Relaxed structures: C2/m CoGe(110) on P21/m ZrS3(001)

3 cells of CoGe(110) on 5 of ZrS3(001), with [1-10] along [1-10]; the film is strained by +4.6% and +2.4% in the plane and −2.0% along its normal. The learned potential PET-MAD placed the film on the substrate, for up to three pairs of terminations. DFT then relaxed up to 6 Å on each side of the interface, with the rest of the substrate held and the rest of the film rigid, and the same atoms of each slab alone.

The interface (48 Co, 48 Ge, 90 S and 30 Zr atoms), relaxed in r2SCAN+rVV10:
216
Lattice="3.6367 5.1429 0 -10.9101 10.2858 0 0 0 51.84" pbc="T T F"
S 0.903 1.978 6.746
S -2.727 5.057 6.739
S 0.91 5.057 6.739
S -6.37 7.121 6.746
S -2.734 7.121 6.746
S 0.903 7.121 6.746
S -10 10.2 6.739
S -6.364 10.2 6.739
S -2.727 10.2 6.739
S -6.37 12.264 6.746
Zr -0.911 0.946 8.315
Zr -4.548 6.089 8.315
Zr -0.911 6.089 8.315
Zr -8.184 11.232 8.315
Zr -4.548 11.232 8.315
S -0.909 3.518 9.227
S -8.183 8.661 9.227
S -4.546 8.661 9.227
S -0.909 8.661 9.227
S -8.183 13.804 9.227
S -6.365 6.085 10.179
S -2.728 6.085 10.179
S 0.908 6.085 10.179
S -10.002 11.228 10.179
S -6.365 11.228 10.179
Zr -2.728 3.515 11.09
Zr 0.909 3.515 11.09
Zr -6.364 8.658 11.09
Zr -2.728 8.658 11.09
Zr -6.364 13.801 11.09
S -0.909 2.474 12.65
S -4.546 7.617 12.65
S -0.909 7.617 12.65
S -8.183 12.76 12.65
S -4.546 12.76 12.65
S -4.546 4.537 12.67
S -0.909 4.537 12.67
S 2.728 4.537 12.67
S -8.183 9.68 12.67
S -4.546 9.68 12.67
S -2.728 3.149 15.71
S 0.909 3.149 15.71
S -6.364 6.229 15.69
S -2.728 6.229 15.69
S 0.909 6.229 15.69
S -6.364 8.292 15.71
S -2.728 8.292 15.71
S -10.001 11.371 15.69
S -6.364 11.371 15.69
S -6.364 13.435 15.71
Zr -0.909 2.108 17.27
Zr -4.546 7.251 17.27
Zr -0.909 7.251 17.27
Zr -8.183 12.394 17.27
Zr -4.546 12.394 17.27
S -4.546 4.681 18.166
S -0.909 4.681 18.166
S 2.728 4.681 18.166
S -8.183 9.824 18.166
S -4.546 9.824 18.166
S 0.909 2.108 19.139
S -6.364 7.251 19.139
S -2.727 7.251 19.139
S 0.909 7.251 19.139
S -6.364 12.394 19.139
Zr -2.728 4.681 20.036
Zr 0.909 4.681 20.036
Zr -10.001 9.823 20.036
Zr -6.364 9.823 20.036
Zr -2.728 9.823 20.036
S -0.909 3.64 21.596
S -4.546 5.703 21.616
S -0.909 5.703 21.616
S 2.728 5.703 21.616
S -8.183 8.783 21.596
S -4.546 8.783 21.596
S -0.909 8.783 21.596
S -8.183 10.846 21.616
S -4.546 10.846 21.616
S -8.183 13.925 21.596
S 0.909 2.251 24.636
S -6.364 7.394 24.636
S -2.727 7.394 24.636
S 0.909 7.394 24.636
S -6.364 12.537 24.636
S -2.728 4.315 24.656
S 0.909 4.315 24.656
S -10.001 9.458 24.656
S -6.364 9.458 24.656
S -2.728 9.458 24.656
Zr -0.909 3.274 26.216
Zr -8.183 8.417 26.216
Zr -4.546 8.417 26.216
Zr -0.909 8.417 26.216
Zr -8.183 13.56 26.216
S 2.773 5.852 27.129
S -8.26 10.989 27.1
S -4.577 11.007 27.103
S -4.535 5.849 27.157
S -0.907 5.843 27.152
S 0.899 3.293 28.043
S -2.723 3.279 28.076
S -6.371 8.444 28.087
S -2.756 8.421 28.128
S -6.295 13.6 28.091
Zr -2.787 11.039 28.947
Zr -6.512 11.124 28.926
Zr -2.707 5.843 29.048
Zr 0.992 5.811 28.987
Zr -10.008 11.051 29.116
S 2.724 4.437 30.343
S -8.134 12.489 30.343
S -4.705 10.24 30.424
S -0.83 2.088 30.453
S -4.521 4.746 30.516
S -0.82 6.882 30.463
S -0.939 4.697 30.611
S -8.178 10.07 30.682
S -6.674 7.48 31.037
S -3.716 7.411 31.538
Co -0.609 8.175 32.16
Co -4.303 11.451 32.267
Co -7.503 8.882 32.398
Co 2.798 4.655 32.486
Co -3.86 5.52 32.514
Co -0.176 2.091 32.645
Ge -6.211 13.375 32.625
Co -1.818 4.027 32.71
Ge 1.228 6.672 32.659
Co -9.207 10.6 32.717
Co -5.498 7.402 32.778
Ge -2.478 10.021 32.824
Ge -8.856 12.925 33.42
Co -3.015 7.888 33.457
Ge -5.299 9.632 33.543
Co 0.532 4.648 33.585
Ge -1.37 6.177 33.571
Co -6.821 11.422 33.629
Ge 0.069 0.445 34.327
Ge -3.584 3.817 34.257
Ge -7.328 7.255 34.323
Ge -0.825 3.122 34.675
Ge -4.423 6.525 34.735
Ge -8.168 9.873 34.659
Co 2.29 4.007 35.495
Co -1.404 7.45 35.57
Co -5.014 10.825 35.568
Ge 0.541 5.784 35.693
Ge -3.116 9.196 35.693
Ge -6.76 12.649 35.663
Co -2.62 3.009 36.229
Co -4.434 4.736 36.227
Co -6.253 6.447 36.238
Co -0.788 1.328 36.262
Co -8.102 8.16 36.251
Co -9.891 9.889 36.271
Co -7.484 10.614 36.837
Co -0.196 3.754 36.876
Ge -2.121 5.397 36.871
Co -3.843 7.171 36.911
Ge -5.777 8.817 36.867
Ge -9.385 12.267 36.867
Ge 2.836 4.637 37.72
Ge -0.801 8.066 37.72
Ge -4.437 11.494 37.72
Ge -1.565 2.308 38.201
Ge -5.202 5.736 38.201
Ge -8.838 9.165 38.201
Co 1.437 3.188 39.006
Co -2.2 6.616 39.006
Co -5.837 10.045 39.006
Ge -0.274 4.968 39.064
Ge -3.911 8.397 39.064
Ge -7.547 11.825 39.064
Co 2.037 5.618 39.686
Co 0.221 7.334 39.687
Co -1.6 9.046 39.686
Co -3.416 10.763 39.687
Co -5.236 12.475 39.686
Co -7.053 14.191 39.687
Ge 0.703 1.136 40.271
Ge -2.934 4.564 40.271
Ge -6.57 7.993 40.271
Co -0.999 2.924 40.397
Co -4.636 6.353 40.397
Co -8.273 9.781 40.397
Ge 2.055 3.842 41.181
Ge -1.582 7.27 41.181
Ge -5.219 10.699 41.181
Ge 1.221 6.563 41.635
Ge -2.416 9.991 41.635
Ge -6.053 13.42 41.635
Co 0.76 2.359 42.41
Co -2.877 5.787 42.41
Co -6.513 9.216 42.41
Ge -0.987 4.24 42.452
Ge -4.623 7.669 42.452
Ge -8.26 11.097 42.452
Co 1.337 4.813 43.221
Co -0.525 6.554 43.186
Co -2.299 8.242 43.221
Co -4.161 9.983 43.186
Co -5.936 11.67 43.221
Co -7.798 13.412 43.186
Ge 0.013 0.304 43.449
Ge -3.623 3.733 43.449
Ge -7.26 7.161 43.449
Co -1.611 2.167 43.665
Co -5.248 5.596 43.665
Co -8.884 9.024 43.665
Ge 0.37 3.182 44.599
Ge -3.267 6.61 44.599
Ge -6.903 10.039 44.599
Ge 0.666 6.091 45.137
Ge -2.971 9.52 45.137
Ge -6.608 12.949 45.137

The strained slab of C2/m CoGe(110) alone (48 Co and 48 Ge atoms), relaxed in r2SCAN+rVV10:
96
Lattice="3.6367 5.1429 0 -10.9101 10.2858 0 0 0 25.92" pbc="T T F"
Co 2.962 4.853 6.617
Ge 1.337 6.713 6.571
Co -0.669 8.282 6.616
Ge -2.298 10.14 6.571
Co -4.308 11.708 6.619
Ge -5.934 13.569 6.572
Co -0.033 2.167 7.023
Co -1.839 3.858 7.029
Co -3.668 5.596 7.021
Co -5.474 7.285 7.03
Co -7.304 9.026 7.023
Co -9.112 10.713 7.029
Ge -1.403 6.183 7.427
Ge -5.039 9.611 7.432
Ge -8.679 13.04 7.428
Co 0.569 4.664 7.617
Co -3.061 8.089 7.62
Co -6.706 11.522 7.618
Ge 0.089 0.426 8.549
Ge -7.183 7.284 8.549
Ge -3.547 3.856 8.55
Ge -0.736 3.197 8.941
Ge -4.372 6.625 8.941
Ge -8.011 10.054 8.942
Co 2.285 4.042 9.762
Ge 0.545 5.831 9.767
Co -1.352 7.47 9.763
Ge -3.091 9.26 9.767
Co -4.988 10.899 9.761
Ge -6.728 12.689 9.767
Co -0.787 1.351 10.461
Co -2.574 3.063 10.475
Co -4.425 4.779 10.462
Co -6.21 6.492 10.474
Co -8.061 8.208 10.462
Co -9.847 9.92 10.474
Co -0.163 3.775 11.124
Ge -2.084 5.433 11.079
Co -3.8 7.204 11.124
Ge -5.72 8.862 11.077
Co -7.437 10.632 11.124
Ge -9.357 12.29 11.077
Ge 2.855 4.664 11.934
Ge -0.782 8.093 11.934
Ge -4.418 11.522 11.934
Ge -1.546 2.336 12.415
Ge -5.183 5.764 12.415
Ge -8.819 9.193 12.415
Co 1.456 3.215 13.221
Co -2.181 6.644 13.221
Co -5.818 10.072 13.221
Ge -0.255 4.996 13.279
Ge -3.892 8.424 13.279
Ge -7.528 11.853 13.279
Co 2.056 5.645 13.9
Co 0.239 7.361 13.902
Co -1.581 9.074 13.9
Co -3.397 10.79 13.902
Co -5.217 12.502 13.9
Co -7.034 14.219 13.902
Ge 0.722 1.163 14.486
Ge -2.915 4.592 14.486
Ge -6.551 8.02 14.486
Co -0.98 2.952 14.611
Co -4.617 6.38 14.611
Co -8.254 9.809 14.611
Ge 2.074 3.869 15.395
Ge -1.563 7.298 15.395
Ge -5.2 10.727 15.395
Ge 1.24 6.59 15.849
Ge -2.397 10.019 15.849
Ge -6.034 13.447 15.849
Co 0.779 2.386 16.625
Co -2.857 5.815 16.625
Co -6.494 9.243 16.625
Ge -0.968 4.268 16.666
Ge -4.605 7.696 16.666
Ge -8.241 11.125 16.666
Co 1.356 4.841 17.435
Co -0.506 6.582 17.4
Co -2.28 8.269 17.435
Co -4.142 10.011 17.4
Co -5.917 11.698 17.435
Co -7.779 13.439 17.4
Ge 0.032 0.331 17.663
Ge -3.604 3.76 17.663
Ge -7.241 7.189 17.663
Co -1.592 2.194 17.88
Co -5.229 5.623 17.88
Co -8.865 9.052 17.88
Ge 0.389 3.209 18.814
Ge -3.248 6.638 18.814
Ge -6.884 10.066 18.814
Ge 0.685 6.119 19.351
Ge -2.952 9.547 19.351
Ge -6.589 12.976 19.351

The interface (48 Co, 48 Ge, 90 S and 30 Zr atoms), relaxed in r2SCAN+rVV10:
216
Lattice="3.6367 5.1429 0 -10.9101 10.2858 0 0 0 51.84" pbc="T T F"
S 0.903 1.978 6.515
S -2.727 5.057 6.508
S 0.91 5.057 6.508
S -6.37 7.121 6.515
S -2.734 7.121 6.515
S 0.903 7.121 6.515
S -10 10.2 6.508
S -6.364 10.2 6.508
S -2.727 10.2 6.508
S -6.37 12.264 6.515
Zr -0.911 0.946 8.084
Zr -4.548 6.089 8.084
Zr -0.911 6.089 8.084
Zr -8.184 11.232 8.084
Zr -4.548 11.232 8.084
S -0.909 3.518 8.997
S -8.183 8.661 8.997
S -4.546 8.661 8.997
S -0.909 8.661 8.997
S -8.183 13.804 8.997
S -6.365 6.085 9.948
S -2.728 6.085 9.948
S 0.908 6.085 9.948
S -10.002 11.228 9.948
S -6.365 11.228 9.948
Zr -2.728 3.515 10.86
Zr 0.909 3.515 10.86
Zr -6.364 8.658 10.86
Zr -2.728 8.658 10.86
Zr -6.364 13.801 10.86
S -0.909 2.474 12.419
S -4.546 4.537 12.439
S -0.909 4.537 12.439
S 2.728 4.537 12.439
S -4.546 7.617 12.419
S -0.909 7.617 12.419
S -8.183 9.68 12.439
S -4.546 9.68 12.439
S -8.183 12.76 12.419
S -4.546 12.76 12.419
S -2.728 3.149 15.479
S 0.909 3.149 15.479
S -6.364 6.229 15.459
S -2.728 6.229 15.459
S 0.909 6.229 15.459
S -6.364 8.292 15.479
S -2.728 8.292 15.479
S -10.001 11.371 15.459
S -6.364 11.371 15.459
S -6.364 13.435 15.479
Zr -0.909 2.108 17.039
Zr -4.546 7.251 17.039
Zr -0.909 7.251 17.039
Zr -8.183 12.394 17.039
Zr -4.546 12.394 17.039
S -4.546 4.681 17.936
S -0.909 4.681 17.936
S 2.728 4.681 17.936
S -8.183 9.824 17.936
S -4.546 9.824 17.936
S 0.909 2.108 18.909
S -6.364 7.251 18.909
S -2.727 7.251 18.909
S 0.909 7.251 18.909
S -6.364 12.394 18.909
Zr -2.728 4.681 19.806
Zr 0.909 4.681 19.806
Zr -10.001 9.823 19.806
Zr -6.364 9.823 19.806
Zr -2.728 9.823 19.806
S -0.909 3.64 21.366
S -4.546 5.703 21.386
S -0.909 5.703 21.386
S 2.728 5.703 21.386
S -8.183 8.783 21.366
S -4.546 8.783 21.366
S -0.909 8.783 21.366
S -8.183 10.846 21.386
S -4.546 10.846 21.386
S -8.183 13.925 21.366
S 0.909 2.251 24.405
S -2.728 4.315 24.425
S 0.909 4.315 24.425
S -6.364 7.394 24.405
S -2.727 7.394 24.405
S 0.909 7.394 24.405
S -10.001 9.458 24.425
S -6.364 9.458 24.425
S -2.728 9.458 24.425
S -6.364 12.537 24.405
Zr -0.909 3.274 25.985
Zr -8.183 8.417 25.985
Zr -4.546 8.417 25.985
Zr -0.909 8.417 25.985
Zr -8.183 13.56 25.985
S -0.915 5.844 26.848
S -4.607 5.842 26.893
S 2.774 5.845 26.906
S -8.153 10.981 26.93
S -4.552 11.012 26.953
S 0.895 3.257 27.834
S -6.346 13.558 27.845
S -2.744 3.26 27.859
S -6.365 8.443 27.859
S -2.711 8.431 27.851
Zr -2.771 5.829 28.688
Zr 0.914 5.83 28.696
Zr -9.95 10.928 28.808
Zr -6.35 11.007 28.859
Zr -2.749 11.087 28.854
S -0.925 4.734 30.127
S -8.182 12.395 30.067
S -4.478 6.969 30.223
S -4.508 9.83 30.206
S 2.726 4.734 30.273
S -0.945 6.824 30.256
S -8.153 9.625 30.353
S -0.93 1.712 30.488
S -4.542 12.611 30.549
S -4.58 4.887 30.596
Ge -4.293 8.855 32.243
Ge -8.256 12.135 32.286
Ge 0.144 5.488 32.575
Co -1.482 1.485 32.661
Ge -2.676 3.338 32.871
Co -4.528 4.635 32.924
Co -8.185 7.719 32.958
Ge -6.244 6.326 33.301
Ge -9.941 9.539 33.387
Co -7.693 10.243 33.515
Co -2.028 5.469 33.6
Co -3.926 7.016 33.609
Co -0.405 3.498 33.658
Co -5.904 8.621 33.744
Co -9.77 11.806 33.858
Ge -1.673 7.748 34.071
Ge -5.459 10.976 34.192
Co -7.196 12.753 34.189
Co -3.424 9.47 34.255
Ge 1.69 3.736 34.647
Co 0.386 5.806 34.763
Ge -0.88 1.52 34.964
Ge -3.954 5.159 35.09
Ge -7.75 8.459 35.119
Ge -1.294 4.427 35.572
Ge -4.718 7.914 35.596
Ge -8.354 11.207 35.583
Co -1.796 8.827 36.343
Ge -3.505 10.574 36.439
Co -5.477 12.165 36.377
Co 1.922 5.154 36.523
Ge -7.098 13.946 36.532
Ge 0.028 7.18 36.607
Co 0.624 0.953 36.986
Co -1.258 2.578 37.051
Co -3.04 4.354 37.103
Co -4.828 6.065 37.069
Co -6.646 7.77 37.064
Co -8.473 9.457 37.1
Ge 1.121 3.272 37.699
Ge -2.516 6.7 37.699
Ge -6.153 10.129 37.699
Co -0.589 5.051 37.755
Co -4.226 8.48 37.755
Co -7.862 11.909 37.755
Ge 2.413 5.931 38.561
Ge -1.224 9.359 38.561
Ge -4.861 12.788 38.561
Ge -1.989 3.601 39.042
Ge -5.625 7.03 39.042
Ge -9.262 10.459 39.042
Co 1.013 4.481 39.848
Co -2.623 7.91 39.848
Co -6.26 11.338 39.848
Ge -0.698 6.262 39.906
Ge -4.334 9.691 39.906
Ge -7.971 13.119 39.906
Co 3.444 5.219 40.494
Co 1.618 6.923 40.497
Co -0.193 8.647 40.494
Co -2.018 10.352 40.497
Co -3.83 12.076 40.494
Co -5.655 13.78 40.497
Ge 0.284 2.433 41.088
Ge -3.353 5.862 41.088
Ge -6.99 9.29 41.088
Co -1.422 4.231 41.217
Co -5.059 7.659 41.217
Co -8.696 11.088 41.217
Ge 1.656 5.16 42.042
Ge -1.981 8.588 42.042
Ge -5.617 12.017 42.042
Ge -2.839 2.722 42.44
Ge -6.476 6.15 42.44
Ge -10.113 9.579 42.44
Co 0.307 3.652 43.193
Co -3.329 7.08 43.193
Co -6.966 10.509 43.193
Ge -1.43 5.576 43.269
Ge -5.067 9.004 43.269
Ge -8.704 12.433 43.269
Co 2.716 4.428 43.963
Co 0.91 6.14 44.039
Co -0.92 7.856 43.963
Co -2.727 9.568 44.039
Co -4.557 11.285 43.963
Co -6.364 12.997 44.039
Ge -0.423 1.571 44.355
Co -2.058 3.48 44.423
Ge -4.06 5 44.355
Co -5.694 6.909 44.423
Ge -7.697 8.428 44.355
Co -9.331 10.337 44.423
Ge -0.129 4.537 45.337
Ge -3.765 7.965 45.337
Ge -7.402 11.394 45.337

The strained slab of C2/m CoGe(110) alone (48 Co and 48 Ge atoms), relaxed in r2SCAN+rVV10:
96
Lattice="3.6367 5.1429 0 -10.9101 10.2858 0 0 0 26.88" pbc="T T F"
Ge 0.602 4.981 6.874
Ge -3.033 8.407 6.874
Ge -6.67 11.836 6.873
Co 2.493 6.062 7.814
Co -1.143 9.489 7.815
Co -4.781 12.918 7.815
Ge -2.774 2.815 7.854
Ge -6.41 6.243 7.855
Ge -10.047 9.672 7.854
Co -0.476 3.428 8.215
Co -4.113 6.857 8.215
Co -7.749 10.286 8.215
Co -2.288 5.119 8.267
Co -5.926 8.547 8.267
Co -9.562 11.975 8.267
Ge 1.855 3.973 8.971
Co 0.113 5.891 9.014
Ge -1.781 7.401 8.972
Co -3.525 9.32 9.013
Ge -5.419 10.83 8.972
Co -7.162 12.749 9.013
Ge -0.371 1.679 9.791
Ge -4.007 5.107 9.791
Ge -7.644 8.536 9.791
Ge -1.216 4.406 10.203
Ge -4.852 7.835 10.203
Ge -8.488 11.263 10.203
Co 1.858 5.314 11.01
Co -1.779 8.742 11.01
Co -5.416 12.171 11.01
Ge 0.142 7.107 11.146
Ge -3.495 10.535 11.146
Ge -7.132 13.964 11.146
Co 0.621 0.904 11.742
Co -1.197 2.616 11.738
Co -3.016 4.332 11.742
Co -4.833 6.045 11.738
Co -6.653 7.761 11.742
Co -8.47 9.473 11.738
Ge 1.124 3.279 12.339
Ge -2.513 6.708 12.339
Ge -6.149 10.137 12.339
Co -0.585 5.059 12.396
Co -4.222 8.488 12.396
Co -7.859 11.916 12.396
Ge 2.416 5.938 13.202
Ge -1.221 9.367 13.202
Ge -4.857 12.795 13.202
Ge -1.985 3.609 13.683
Ge -5.622 7.038 13.683
Ge -9.259 10.466 13.683
Co 1.017 4.489 14.489
Ge -0.694 6.27 14.546
Co -2.62 7.917 14.489
Ge -4.331 9.698 14.546
Co -6.257 11.346 14.489
Ge -7.968 13.127 14.546
Co 3.447 5.226 15.134
Co 1.622 6.931 15.138
Co -0.189 8.655 15.134
Co -2.015 10.359 15.138
Co -3.826 12.084 15.134
Co -5.652 13.788 15.138
Ge 0.287 2.441 15.729
Ge -3.35 5.869 15.729
Ge -6.986 9.298 15.729
Co -1.419 4.238 15.858
Co -5.056 7.667 15.858
Co -8.692 11.096 15.858
Ge 1.66 5.167 16.683
Ge -1.977 8.596 16.683
Ge -5.614 12.025 16.683
Ge -2.836 2.729 17.081
Ge -6.472 6.158 17.081
Ge -10.109 9.586 17.081
Co 0.311 3.66 17.834
Co -3.326 7.088 17.834
Co -6.962 10.517 17.834
Ge -1.427 5.583 17.91
Ge -5.063 9.012 17.91
Ge -8.7 12.441 17.91
Co 2.72 4.435 18.604
Co -0.917 7.864 18.604
Co -4.553 11.293 18.604
Co 0.913 6.147 18.68
Co -2.723 9.576 18.68
Co -6.36 13.004 18.68
Ge -0.42 1.579 18.996
Ge -4.056 5.007 18.996
Ge -7.693 8.436 18.996
Co -2.054 3.488 19.063
Co -5.691 6.916 19.063
Co -9.327 10.345 19.063
Ge -0.125 4.544 19.977
Ge -3.762 7.973 19.977
Ge -7.399 11.402 19.977

The interface (48 Co, 48 Ge, 90 S and 30 Zr atoms), relaxed in r2SCAN+rVV10:
216
Lattice="3.6367 5.1429 0 -10.9101 10.2858 0 0 0 51.84" pbc="T T F"
S 0.903 1.978 6.71
S -2.727 5.057 6.704
S 0.91 5.057 6.704
S -6.37 7.121 6.71
S -2.734 7.121 6.71
S 0.903 7.121 6.71
S -10 10.2 6.704
S -6.364 10.2 6.704
S -2.727 10.2 6.704
S -6.37 12.264 6.71
Zr -0.911 0.946 8.279
Zr -4.548 6.089 8.279
Zr -0.911 6.089 8.279
Zr -8.184 11.232 8.279
Zr -4.548 11.232 8.279
S -0.909 3.518 9.192
S -8.183 8.661 9.192
S -4.546 8.661 9.192
S -0.909 8.661 9.192
S -8.183 13.804 9.192
S -6.365 6.085 10.143
S -2.728 6.085 10.143
S 0.908 6.085 10.143
S -10.002 11.228 10.143
S -6.365 11.228 10.143
Zr -2.728 3.515 11.055
Zr 0.909 3.515 11.055
Zr -6.364 8.658 11.055
Zr -2.728 8.658 11.055
Zr -6.364 13.801 11.055
S -0.909 2.474 12.614
S -4.546 4.537 12.634
S -0.909 4.537 12.634
S 2.728 4.537 12.634
S -4.546 7.617 12.614
S -0.909 7.617 12.614
S -8.183 9.68 12.634
S -4.546 9.68 12.634
S -8.183 12.76 12.614
S -4.546 12.76 12.614
S -2.728 3.149 15.674
S 0.909 3.149 15.674
S -6.364 6.229 15.654
S -2.728 6.229 15.654
S 0.909 6.229 15.654
S -6.364 8.292 15.674
S -2.728 8.292 15.674
S -10.001 11.371 15.654
S -6.364 11.371 15.654
S -6.364 13.435 15.674
Zr -0.909 2.108 17.234
Zr -4.546 7.251 17.234
Zr -0.909 7.251 17.234
Zr -8.183 12.394 17.234
Zr -4.546 12.394 17.234
S -4.546 4.681 18.131
S -0.909 4.681 18.131
S 2.728 4.681 18.131
S -8.183 9.824 18.131
S -4.546 9.824 18.131
S 0.909 2.108 19.104
S -6.364 7.251 19.104
S -2.727 7.251 19.104
S 0.909 7.251 19.104
S -6.364 12.394 19.104
Zr -2.728 4.681 20.001
Zr 0.909 4.681 20.001
Zr -10.001 9.823 20.001
Zr -6.364 9.823 20.001
Zr -2.728 9.823 20.001
S -0.909 3.64 21.561
S -4.546 5.703 21.581
S -0.909 5.703 21.581
S 2.728 5.703 21.581
S -8.183 8.783 21.561
S -4.546 8.783 21.561
S -0.909 8.783 21.561
S -8.183 10.846 21.581
S -4.546 10.846 21.581
S -8.183 13.925 21.561
S 0.909 2.251 24.601
S -2.728 4.315 24.62
S 0.909 4.315 24.62
S -6.364 7.394 24.601
S -2.727 7.394 24.601
S 0.909 7.394 24.601
S -10.001 9.458 24.62
S -6.364 9.458 24.62
S -2.728 9.458 24.62
S -6.364 12.537 24.601
Zr -0.909 3.274 26.18
Zr -8.183 8.417 26.18
Zr -4.546 8.417 26.18
Zr -0.909 8.417 26.18
Zr -8.183 13.56 26.18
S -0.941 5.843 27.116
S 2.735 5.828 27.102
S -4.539 5.855 27.123
S -8.202 11.006 27.108
S -4.539 11.001 27.133
S -2.718 3.249 28.029
S 0.878 3.256 28.018
S -6.368 8.452 28.048
S -6.341 13.578 28.019
S -2.742 8.42 28.052
Zr 0.897 5.781 28.958
Zr -2.743 5.865 29.029
Zr -10.002 11.003 29
Zr -2.687 11.009 29.002
Zr -6.42 11.052 28.988
S 2.726 4.337 30.326
S -4.526 4.371 30.278
S -0.938 1.922 30.43
S -4.54 12.177 30.38
S -8.19 12.507 30.436
S -0.94 4.72 30.504
S -4.6 7.368 30.529
S -8.205 9.861 30.533
S -0.886 6.831 30.564
S -4.56 9.989 30.561
Ge 2.747 5.893 32.413
Ge -4.319 4.333 32.497
Ge -4.433 12.706 32.611
Ge -4.991 7.142 32.804
Ge -8.668 10.551 32.796
Ge -0.713 3.821 33.098
Co 1.402 4.718 33.855
Co -1.882 8.067 33.947
Ge -0.061 6.549 34.075
Ge -3.661 9.913 34.104
Co -5.646 11.423 34.065
Ge -7.322 13.323 34.108
Co -10.507 10.487 34.232
Co -3.016 3.817 34.253
Co -4.997 5.439 34.329
Co -8.663 8.849 34.346
Co -1.361 1.995 34.354
Co -6.759 7.162 34.38
Co -4.316 7.872 34.914
Co -8.081 11.327 34.913
Ge 0.906 2.607 35.111
Ge -2.645 6.076 35.057
Ge -6.372 9.449 35.107
Co -0.77 4.458 35.333
Ge 2.333 5.374 35.904
Ge -1.176 8.872 35.925
Ge -4.857 12.3 35.968
Ge -9.36 9.904 36.332
Ge -2.143 2.971 36.356
Ge -5.632 6.471 36.357
Co -2.682 7.37 37.144
Co -6.306 10.757 37.129
Co 1.005 3.871 37.174
Ge -4.384 9.105 37.224
Ge -0.761 5.709 37.336
Ge -8.026 12.517 37.267
Co 1.562 6.354 37.864
Co -0.255 8.07 37.865
Co -2.075 9.783 37.864
Co -3.892 11.499 37.865
Co -5.712 13.211 37.864
Co -7.528 14.928 37.865
Ge 0.236 1.861 38.487
Co -1.473 3.641 38.543
Ge -3.4 5.29 38.487
Co -5.11 7.069 38.543
Ge -7.037 8.718 38.487
Co -8.747 10.498 38.543
Ge 1.528 4.52 39.35
Ge -2.108 7.948 39.35
Ge -5.745 11.377 39.35
Ge 0.764 7.334 39.831
Ge -2.873 10.762 39.831
Ge -6.51 14.191 39.831
Co 0.129 3.07 40.636
Co -3.508 6.499 40.636
Co -7.144 9.928 40.636
Ge -1.575 4.851 40.688
Ge -5.212 8.28 40.688
Ge -8.848 11.708 40.688
Co 2.551 3.792 41.283
Co 0.759 5.504 41.283
Co -1.086 7.22 41.283
Co -2.878 8.933 41.283
Co -4.723 10.649 41.283
Co -6.514 12.361 41.283
Ge -0.571 1.033 41.97
Co -2.312 2.821 42.005
Ge -4.208 4.461 41.97
Co -5.948 6.249 42.005
Ge -7.844 7.89 41.97
Co -9.585 9.678 42.005
Ge 0.708 3.676 42.811
Ge -2.929 7.104 42.811
Ge -6.566 10.533 42.811
Ge -0.119 6.397 43.2
Ge -3.756 9.826 43.2
Ge -7.393 13.254 43.2
Co -0.611 2.183 44.134
Co -4.247 5.612 44.134
Co -7.884 9.04 44.134
Ge -2.282 4.098 44.289
Ge -5.919 7.527 44.289
Ge -9.556 10.955 44.289
Co 1.802 2.992 44.716
Co -0.017 4.672 44.737
Co -1.835 6.421 44.716
Co -3.654 8.1 44.737
Co -5.471 9.849 44.716
Co -7.29 11.529 44.737
Co 0.652 7.145 45.121
Co -2.985 10.573 45.121
Co -6.622 14.002 45.121
Ge 2.267 5.271 45.181
Ge -1.369 8.7 45.181
Ge -5.006 12.128 45.181

The strained slab of C2/m CoGe(110) alone (48 Co and 48 Ge atoms), relaxed in r2SCAN+rVV10:
96
Lattice="3.6367 5.1429 0 -10.9101 10.2858 0 0 0 25.92" pbc="T T F"
Ge -0.672 0.833 6.559
Ge -4.309 4.264 6.559
Ge -7.942 7.692 6.558
Ge -0.32 3.603 7.115
Ge -3.962 7.036 7.116
Ge -7.588 10.458 7.115
Co 1.584 4.718 8.001
Co -2.054 8.148 8
Co -5.684 11.574 8
Ge -0.068 6.564 8.233
Ge -3.705 9.993 8.231
Ge -7.34 13.421 8.234
Co -1.39 2.061 8.508
Co -3.175 3.751 8.528
Co -5.027 5.489 8.508
Co -6.809 7.183 8.528
Co -8.662 8.918 8.507
Co -10.448 10.609 8.529
Ge 0.951 2.624 9.3
Co -0.809 4.502 9.268
Ge -2.687 6.053 9.299
Co -4.443 7.929 9.272
Ge -6.321 9.481 9.302
Co -8.08 11.359 9.267
Ge 2.347 5.424 10.068
Ge -1.29 8.853 10.068
Ge -4.925 12.282 10.068
Ge -2.093 3.039 10.537
Ge -5.731 6.467 10.538
Ge -9.366 9.896 10.537
Co 0.953 3.935 11.327
Co -2.683 7.363 11.328
Co -6.32 10.792 11.327
Ge -0.751 5.716 11.449
Ge -8.024 12.573 11.449
Ge -4.388 9.144 11.45
Co 1.55 6.384 12.028
Co -0.266 8.1 12.029
Co -2.087 9.812 12.028
Co -3.903 11.529 12.029
Co -5.723 13.241 12.028
Co -7.54 14.957 12.029
Ge 0.225 1.891 12.651
Co -1.485 3.67 12.707
Ge -3.412 5.319 12.651
Co -5.121 7.099 12.707
Ge -7.049 8.748 12.651
Co -8.758 10.527 12.707
Ge 1.517 4.55 13.514
Ge -2.12 7.978 13.514
Ge -5.757 11.407 13.514
Ge 0.752 7.363 13.995
Ge -2.885 10.792 13.995
Ge -6.521 14.22 13.995
Co 0.118 3.1 14.8
Co -3.519 6.529 14.8
Co -7.156 9.957 14.8
Ge -1.586 4.881 14.852
Ge -5.223 8.309 14.852
Ge -8.86 11.738 14.852
Co 2.539 3.821 15.447
Co 0.748 5.534 15.448
Co -1.097 7.25 15.447
Co -2.889 8.963 15.448
Co -4.734 10.679 15.447
Co -6.526 12.391 15.448
Ge -0.583 1.062 16.134
Ge -4.219 4.491 16.134
Ge -7.856 7.919 16.134
Co -2.323 2.85 16.169
Co -5.96 6.279 16.169
Co -9.597 9.708 16.169
Ge 0.696 3.706 16.975
Ge -2.94 7.134 16.975
Ge -6.577 10.563 16.975
Ge -0.131 6.427 17.364
Ge -3.767 9.855 17.364
Ge -7.404 13.284 17.364
Co -0.622 2.213 18.298
Co -4.259 5.642 18.298
Co -7.896 9.07 18.298
Ge -2.294 4.128 18.453
Ge -5.931 7.556 18.453
Ge -9.567 10.985 18.453
Co 1.791 3.022 18.88
Co -0.028 4.701 18.901
Co -1.846 6.45 18.88
Co -3.665 8.13 18.901
Co -5.483 9.879 18.88
Co -7.302 11.558 18.901
Ge 2.256 5.301 19.345
Co 0.64 7.174 19.286
Ge -1.381 8.729 19.345
Co -2.997 10.603 19.286
Ge -5.018 12.158 19.345
Co -6.633 14.032 19.286
